Relaxed surfaces of CoReB4 (Pmma)

Miller indices refer to the conventional cell with roughly a = 7.1 Å, b = 2.9 Å, c = 4.9 Å. A slab's termination, or an adsorbate's site, needn't be the most stable one. Unless it was free, the lattice is the bulk crystal's, which may come from another functional.

A (001) slab (24 B, 6 Co and 6 Re atoms), relaxed in PBEsol:
36
Lattice="2.9253 0 0 0 7.1019 0 0 0 27.3571" pbc="T T F"
B 0 3.788 7.395
B 0 6.865 7.395
Co 0 1.775 7.506
B 1.463 0.434 7.936
B 1.463 3.117 7.936
Re 1.463 5.326 7.995
Re 1.463 1.775 9.734
B 1.463 3.969 9.684
B 1.463 6.684 9.684
B 0 0.308 10.474
B 0 3.243 10.474
Co 0 5.326 10.477
Co 0 1.775 12.067
B 0 3.871 12.077
B 0 6.782 12.077
B 1.463 0.421 12.83
B 1.463 3.13 12.83
Re 1.463 5.326 12.846
Re 1.463 1.775 14.512
B 1.463 3.972 14.527
B 1.463 6.681 14.527
B 0 0.32 15.28
B 0 3.231 15.28
Co 0 5.326 15.29
Co 0 1.775 16.88
B 0 3.859 16.883
B 0 6.794 16.883
Re 1.463 5.326 17.623
B 1.463 0.418 17.673
B 1.463 3.133 17.673
Re 1.463 1.775 19.362
B 1.463 3.985 19.421
B 1.463 6.668 19.421
Co 0 5.326 19.852
B 0 0.237 19.962
B 0 3.314 19.962

A (102) slab (40 B, 10 Co and 10 Re atoms), relaxed in PBEsol:
60
Lattice="2.9253 0 0 0 14.995 0 0 0 26.4569" pbc="T T F"
B 0 1.076 7.551
B 1.463 1.832 7.747
B 1.463 5.874 8.287
B 0 13.018 8.353
B 0 5.139 8.472
Re 1.463 14.681 8.485
Co 0 7.124 8.633
Re 1.463 3.645 9.009
Co 0 11.086 9.073
B 1.463 12.545 9.056
B 0 9.05 9.462
B 1.463 1.531 9.604
B 1.463 9.94 9.935
B 0 2.441 10.154
B 0 6.138 10.382
B 1.463 13.856 10.467
Re 1.463 7.863 10.673
Co 0 0.42 10.781
Co 0 4.212 11.209
Re 1.463 11.784 11.192
B 1.463 5.747 11.336
B 0 13.417 11.445
B 1.463 9.687 11.831
B 0 2.25 11.861
B 1.463 3.191 12.306
B 0 10.62 12.366
B 1.463 7.1 12.692
B 0 14.498 12.786
Re 1.463 1.124 13.048
Co 0 8.645 13.031
Re 1.463 5.038 13.409
Co 0 12.512 13.426
B 0 6.659 13.671
B 1.463 14.058 13.765
B 0 10.537 14.091
B 1.463 2.972 14.151
B 0 3.912 14.595
B 1.463 11.471 14.626
B 0 7.74 15.012
B 1.463 0.415 15.121
Co 0 1.951 15.248
Re 1.463 9.374 15.265
Co 0 5.743 15.675
Re 1.463 13.295 15.784
B 1.463 7.302 15.99
B 0 0.025 16.075
B 0 3.721 16.302
B 1.463 11.218 16.522
B 1.463 4.632 16.853
B 0 12.107 16.995
Re 1.463 2.518 17.448
B 1.463 8.613 17.401
Co 0 10.072 17.384
Co 0 14.033 17.824
B 0 1.024 17.985
Re 1.463 6.477 17.972
B 0 8.139 18.104
B 1.463 0.288 18.17
B 1.463 4.331 18.709
B 0 5.087 18.905
